Relaxed structures from a DFT study of these cases:
- MoO2Br2 adsorbed on a full inhibitor layer of acetylacetone (enol) (bound by Hacac + OH* → C5H7O2* + H2O; 3.6 per nm²) on amorphous Al2O3 with 7.2 OH per nm²
- the reaction [C5H7O2]* + MoO2Br2 → Br* + [C5H7O2]MoO2Br* at a full inhibitor layer of acetylacetone (enol) (bound by Hacac + OH* → C5H7O2* + H2O; 3.6 per nm²) on amorphous Al2O3 with 7.2 OH per nm²
- the reaction MoO2Br2 → MoO2Br* + Br* at a full inhibitor layer of acetylacetone (enol) (bound by Hacac + OH* → C5H7O2* + H2O; 3.6 per nm²) on amorphous Al2O3 with 7.2 OH per nm²
- the reaction O-H* + MoO2Br2 → O-MoO2Br* + HBr at a full inhibitor layer of acetylacetone (enol) (bound by Hacac + OH* → C5H7O2* + H2O; 3.6 per nm²) on amorphous Al2O3 with 7.2 OH per nm²
- MoO2Br2 adsorbed on a full inhibitor layer of acetylacetone (enol) (bound by Hacac + OH* → C5H7O2* + H2O; 3.6 per nm²), less one molecule per cell, on amorphous Al2O3 with 7.2 OH per nm²
- the reaction O-H* + MoO2Br2 → O-MoO2Br* + HBr at a full inhibitor layer of acetylacetone (enol) (bound by Hacac + OH* → C5H7O2* + H2O; 3.6 per nm²), less one molecule per cell, on amorphous Al2O3 with 7.2 OH per nm²
- the reaction MoO2Br2 → MoO2Br* + Br* at a full inhibitor layer of acetylacetone (enol) (bound by Hacac + OH* → C5H7O2* + H2O; 3.6 per nm²), less one molecule per cell, on amorphous Al2O3 with 7.2 OH per nm²

They can include metastable forms and reference structures, such as a clean host or a free molecule. Learned potentials proposed many of the starting structures, and made any amorphous part.

A slab (Al36Br2C15H32MoO66), relaxed in r2SCAN+rVV10 with the first 52 atoms held:
152
Lattice="10.3634 0 0 -0.0736 10.699 0 0 0 30" pbc="T T F"
H 0.559 4.656 6
H 9.607 0.713 6.199
H 5.632 10.403 6.731
O 0.467 5.129 6.829
O 9.748 10.666 6.761
H 9.216 6.821 7.071
O 5.081 10.394 7.52
H 5.85 3.325 7.611
H 1.074 0.032 7.696
O 8.667 6.339 7.703
O 9.895 2.857 7.856
O 7.309 9.059 7.923
O 7.394 1.112 8.008
O 5.21 2.731 8.013
O 2.407 3.369 8.13
Al 9.449 4.684 8.081
Al 1.776 5.05 8.104
O 2.843 6.349 8.106
Al 8.641 10.293 8.097
O 1.708 0.529 8.281
Al 1.059 2.227 8.485
Al 5.694 1.061 8.626
O 7.882 4.029 8.639
O 9.609 8.793 8.656
Al 8.473 2.212 8.85
Al 5.698 9.097 8.78
Al 8.071 7.672 8.858
O 3.776 9.044 9.201
Al 3.864 3.176 9.336
O 0.419 4.942 9.326
O 9.387 0.712 9.424
Al 3.141 7.388 9.432
O 4.031 1.361 9.509
O 6.329 7.542 9.528
Al 2.936 10.63 9.5
O 5.972 10.427 9.972
Al 6.879 4.149 10.114
O 0.801 2.328 10.245
O 5.134 4.168 10.174
Al 10.305 8.272 10.16
O 1.593 7.613 10.329
O 9.011 7.104 10.36
O 7.605 2.534 10.503
O 2.728 4.054 10.619
Al 0.226 0.58 10.739
O 4.096 6.629 10.674
Al 0.954 4.024 10.781
O 1.936 10.629 10.955
O 7.274 5.504 11.122
Al 5.875 6.843 11.183
O 9.971 9.604 11.252
Al 4.009 4.947 11.604
Al 5.906 10.111 11.643
Al 8.876 5.947 11.723
O 10.036 4.587 11.913
Al 8.03 1.831 12.09
Al 2.008 7.258 12.054
O 9.716 1.256 12.229
O 6.442 8.453 12.207
O 4.404 10.486 12.529
O 6.848 0.607 12.571
O 2.502 5.65 12.553
O 5.228 5.991 12.618
O 4.568 3.534 12.73
O 0.307 7.438 12.651
Al 2.552 10.424 12.671
Al 10.103 9.128 12.895
O 2.746 8.556 13.008
O 7.727 3.164 13.184
O 2.375 1.373 13.387
O 8.643 5.947 13.574
O 0.856 10.233 13.586
Al 0.311 1.204 13.786
Al 3.544 2.573 13.821
Al 6.069 3.295 13.76
Al 9.614 4.347 13.787
Al 7.152 8.472 13.899
Al 5.431 0.22 14.012
O 0.381 2.973 14.002
O 8.91 8.551 14.033
Al 2.321 5.32 14.285
Al 5.2 6.118 14.325
Al 10.034 7.015 14.406
O 5.099 1.874 14.484
H 1.215 3.243 14.484
O 0.614 5.516 14.504
O 6.717 9.982 14.744
O 2.752 3.754 14.805
O 3.533 6.583 14.843
O 6.556 7.125 14.827
Al 2.931 8.29 14.798
O 6.066 4.664 14.86
O 4.024 9.775 15.004
O 9.351 1.034 15.07
O 1.123 8.1 15.215
O 8.768 4.167 15.427
Al 7.587 5.583 15.365
H 0.738 8.895 15.614
Al 7.947 0.089 15.864
H 4.28 9.782 15.944
O 7.392 1.824 16.089
Al 9.093 2.579 16.122
O 9.115 6.673 16.052
O 0.557 2.46 16.554
H 6.714 2.036 16.734
O 9.118 9.815 16.83
H 2.739 1.094 16.89
H 0.854 5.062 16.929
H 1.323 6.753 16.949
H 3.138 2.792 17.072
O 6.817 5.747 17.08
C 9.592 6.314 17.233
O 6.611 10.457 17.307
C 0.664 6.027 17.413
C 2.622 1.957 17.554
Br 3.499 8.254 17.554
C 1.172 2.291 17.659
O 8.77 2.815 17.965
H 0.665 8.566 17.98
H 3.507 6.193 18.148
C 9.195 9.658 18.11
C 7.37 5.977 18.191
C 8.758 6.144 18.314
H 3.071 1.738 18.522
H 0.883 5.934 18.472
C 6.865 10.256 18.536
O 3.326 5.325 18.616
C 0.173 9.283 18.634
H 0.806 10.176 18.637
C 0.536 2.419 18.897
C 9.538 2.711 18.984
C 8.135 9.867 18.984
H 4.888 9.88 19.205
H 9.213 6.033 19.289
H 5.74 6.787 19.251
H 5.518 0.828 19.449
C 6.495 6.009 19.397
H 5.967 5.055 19.479
C 5.751 10.478 19.505
H 0.131 8.89 19.648
H 1.109 2.301 19.805
H 8.297 9.707 20.04
C 8.883 2.886 20.316
H 8.204 3.739 20.278
H 7.047 6.207 20.312
Mo 3.06 5.137 20.422
H 8.276 2 20.529
H 6.033 10.242 20.528
O 1.398 5.115 20.751
H 9.608 3.024 21.115
Br 4.076 3.078 21.213
O 3.713 6.45 21.247

A slab (Al36C15H32O64), relaxed in r2SCAN+rVV10 with the first 52 atoms held:
147
Lattice="10.3634 0 0 -0.0736 10.699 0 0 0 30" pbc="T T F"
H 0.559 4.656 6
H 9.607 0.713 6.199
H 5.632 10.403 6.731
O 0.467 5.129 6.829
O 9.748 10.666 6.761
H 9.216 6.821 7.071
O 5.081 10.394 7.52
H 5.85 3.325 7.611
H 1.074 0.032 7.696
O 8.667 6.339 7.703
O 9.895 2.857 7.856
O 7.309 9.059 7.923
O 7.394 1.112 8.008
O 5.21 2.731 8.013
O 2.407 3.369 8.13
Al 9.449 4.684 8.081
Al 1.776 5.05 8.104
O 2.843 6.349 8.106
Al 8.641 10.293 8.097
O 1.708 0.529 8.281
Al 1.059 2.227 8.485
Al 5.694 1.061 8.626
O 7.882 4.029 8.639
O 9.609 8.793 8.656
Al 8.473 2.212 8.85
Al 5.698 9.097 8.78
Al 8.071 7.672 8.858
O 3.776 9.044 9.201
Al 3.864 3.176 9.336
O 0.419 4.942 9.326
O 9.387 0.712 9.424
Al 3.141 7.388 9.432
O 4.031 1.361 9.509
O 6.329 7.542 9.528
Al 2.936 10.63 9.5
O 5.972 10.427 9.972
Al 6.879 4.149 10.114
O 0.801 2.328 10.245
O 5.134 4.168 10.174
Al 10.305 8.272 10.16
O 1.593 7.613 10.329
O 9.011 7.104 10.36
O 7.605 2.534 10.503
O 2.728 4.054 10.619
Al 0.226 0.58 10.739
O 4.096 6.629 10.674
Al 0.954 4.024 10.781
O 1.936 10.629 10.955
O 7.274 5.504 11.122
Al 5.875 6.843 11.183
O 9.971 9.604 11.252
Al 4.009 4.947 11.604
Al 5.916 10.078 11.638
Al 8.875 5.952 11.729
O 10.026 4.589 11.908
Al 1.985 7.223 12.031
Al 8.071 1.864 12.079
O 9.738 1.266 12.229
O 6.462 8.439 12.2
O 6.893 0.614 12.523
O 2.505 5.642 12.569
O 5.22 6.007 12.637
O 4.47 10.463 12.633
O 4.573 3.536 12.687
O 0.295 7.423 12.653
Al 2.582 10.436 12.699
O 2.738 8.545 12.922
Al 10.105 9.124 12.897
O 7.718 3.197 13.151
O 2.403 1.384 13.393
O 8.629 5.941 13.586
O 0.876 10.223 13.577
Al 6.065 3.372 13.721
Al 0.333 1.202 13.8
Al 3.555 2.603 13.822
Al 9.602 4.329 13.789
Al 5.668 0.392 13.912
O 0.425 2.99 13.934
Al 7.143 8.465 13.91
O 8.903 8.541 14.032
Al 2.313 5.297 14.306
Al 5.163 6.156 14.349
Al 10.01 6.994 14.423
O 5.144 1.939 14.452
O 0.605 5.503 14.507
H 1.019 3.17 14.699
Al 2.776 8.279 14.676
O 6.72 9.991 14.727
O 2.911 3.814 14.855
O 6.034 4.691 14.874
O 3.485 6.64 14.883
O 6.546 7.132 14.852
O 9.369 1.025 15.042
O 1.05 8.079 15.241
O 3.599 9.699 15.234
O 8.742 4.129 15.411
Al 7.593 5.571 15.37
H 0.647 8.89 15.601
Al 8.01 0.062 15.87
H 3.305 10.211 15.997
O 7.39 1.755 16.084
O 9.136 6.62 16.093
Al 9.094 2.554 16.19
H 2.97 1.591 16.336
O 0.563 2.59 16.459
H 6.673 2.014 16.695
O 9.281 9.78 16.732
H 5.416 3.786 16.777
H 1.361 6.624 16.874
H 0.909 4.92 16.976
O 6.844 5.677 17.078
C 9.637 6.179 17.241
C 2.496 1.552 17.308
H 4.387 2.796 17.32
O 6.78 10.264 17.3
O 5.306 3.087 17.438
C 0.729 5.918 17.399
C 1.244 2.083 17.483
O 8.795 2.646 17.99
H 0.79 8.399 17.987
C 9.432 9.644 18.009
H 1.117 10.127 18.119
H 3.056 1.178 18.156
C 7.429 5.705 18.2
C 8.819 5.878 18.307
H 0.99 5.88 18.456
C 0.452 9.323 18.458
C 7.086 10.052 18.512
C 0.607 2.117 18.781
C 8.396 9.786 18.926
C 9.652 2.418 18.959
H 5.155 9.447 19.144
H 6.217 4.436 19.344
H 9.291 5.653 19.252
H 5.698 6.108 19.342
C 6.579 5.467 19.398
H 5.624 0.419 19.5
H 0.52 9.223 19.54
C 5.956 10.103 19.492
H 1.204 1.87 19.649
H 8.606 9.644 19.976
C 9.04 2.472 20.325
H 7.114 5.639 20.329
H 8.204 1.769 20.377
H 8.623 3.467 20.503
H 6.258 9.821 20.499
H 9.758 2.243 21.111

A slab (Al36Br2C15H32MoO66), relaxed in r2SCAN+rVV10 with the first 52 atoms held:
152
Lattice="10.3634 0 0 -0.0736 10.699 0 0 0 30" pbc="T T F"
H 0.559 4.656 6
H 9.607 0.713 6.199
H 5.632 10.403 6.731
O 0.467 5.129 6.829
O 9.748 10.666 6.761
H 9.216 6.821 7.071
O 5.081 10.394 7.52
H 5.85 3.325 7.611
H 1.074 0.032 7.696
O 8.667 6.339 7.703
O 9.895 2.857 7.856
O 7.309 9.059 7.923
O 7.394 1.112 8.008
O 5.21 2.731 8.013
O 2.407 3.369 8.13
Al 9.449 4.684 8.081
Al 1.776 5.05 8.104
O 2.843 6.349 8.106
Al 8.641 10.293 8.097
O 1.708 0.529 8.281
Al 1.059 2.227 8.485
Al 5.694 1.061 8.626
O 7.882 4.029 8.639
O 9.609 8.793 8.656
Al 8.473 2.212 8.85
Al 5.698 9.097 8.78
Al 8.071 7.672 8.858
O 3.776 9.044 9.201
Al 3.864 3.176 9.336
O 0.419 4.942 9.326
O 9.387 0.712 9.424
Al 3.141 7.388 9.432
O 4.031 1.361 9.509
O 6.329 7.542 9.528
Al 2.936 10.63 9.5
O 5.972 10.427 9.972
Al 6.879 4.149 10.114
O 0.801 2.328 10.245
O 5.134 4.168 10.174
Al 10.305 8.272 10.16
O 1.593 7.613 10.329
O 9.011 7.104 10.36
O 7.605 2.534 10.503
O 2.728 4.054 10.619
Al 0.226 0.58 10.739
O 4.096 6.629 10.674
Al 0.954 4.024 10.781
O 1.936 10.629 10.955
O 7.274 5.504 11.122
Al 5.875 6.843 11.183
O 9.971 9.604 11.252
Al 4.009 4.947 11.604
Al 5.943 10.118 11.649
Al 8.88 5.953 11.724
O 10.018 4.581 11.914
Al 8.063 1.827 12.068
Al 1.986 7.264 12.067
O 9.75 1.277 12.22
O 6.435 8.43 12.196
O 2.477 5.652 12.544
O 4.422 10.478 12.5
O 6.938 0.574 12.57
O 5.222 5.986 12.618
O 0.248 7.417 12.646
O 4.579 3.519 12.692
Al 2.566 10.379 12.679
Al 10.097 9.125 12.907
O 2.728 8.528 13.052
O 7.756 3.151 13.181
O 2.378 1.377 13.35
O 8.612 5.939 13.604
O 0.87 10.233 13.551
Al 0.437 1.233 13.709
Al 6.073 3.276 13.716
Al 3.549 2.581 13.787
Al 9.574 4.299 13.787
Al 7.092 8.418 13.888
O 0.403 2.98 13.982
Al 5.313 0.182 14.058
O 8.85 8.625 14.056
Al 2.289 5.337 14.273
Al 5.164 6.087 14.325
Al 10 6.979 14.411
O 5.102 1.875 14.451
H 1.22 3.277 14.476
O 0.57 5.469 14.516
O 6.622 9.932 14.732
O 2.754 3.766 14.756
O 6.048 4.632 14.822
O 3.52 6.555 14.863
O 6.526 7.089 14.855
Al 2.88 8.298 14.917
O 3.9 9.931 14.938
O 9.501 1.029 15.056
O 1.005 8.035 15.097
O 8.712 4.094 15.439
Al 7.558 5.535 15.359
Al 8.088 0.048 15.46
H 3.93 10.039 15.907
H 0.851 8.397 15.974
O 7.408 1.595 16.057
O 9.088 6.633 16.112
Al 9.065 2.527 16.174
H 0.428 10.375 16.476
O 0.509 2.696 16.638
H 6.671 1.686 16.668
O 2.932 8.525 16.71
H 1.154 5.696 16.804
O 8.355 9.789 16.928
H 2.88 3.715 16.969
O 6.8 5.551 17.068
H 3.359 7.85 17.24
C 9.564 6.277 17.294
H 3.017 2.036 17.4
H 1.119 7.309 17.472
C 0.289 10.144 17.53
C 0.664 6.321 17.554
O 4.958 0.231 17.651
C 2.585 2.988 17.727
C 1.103 2.858 17.757
C 9.261 9.701 17.823
H 1.041 9.429 17.873
O 8.658 2.527 18.006
H 0.567 0.351 18.11
C 7.385 5.541 18.185
C 8.753 5.83 18.316
H 0.878 5.929 18.546
H 2.991 3.231 18.707
O 6.642 9.2 18.897
C 9.408 2.64 19.042
C 0.416 2.854 18.976
C 8.971 9.224 19.109
Mo 4.95 10.263 19.216
H 6.339 4.074 19.282
H 5.62 5.683 19.34
H 9.222 5.659 19.274
C 6.566 5.141 19.365
C 7.695 9.033 19.622
Br 4.093 7.923 19.848
H 9.807 9.09 19.782
H 0.98 2.937 19.894
Br 2.804 0.313 20.071
O 5.881 0.611 20.23
H 7.788 1.994 20.28
H 7.072 5.326 20.311
C 8.737 2.518 20.375
H 8.539 3.516 20.777
H 9.385 2.008 21.088
H 6.791 7.837 21.123
C 7.508 8.658 21.055
H 8.448 8.391 21.532
H 7.064 9.505 21.587
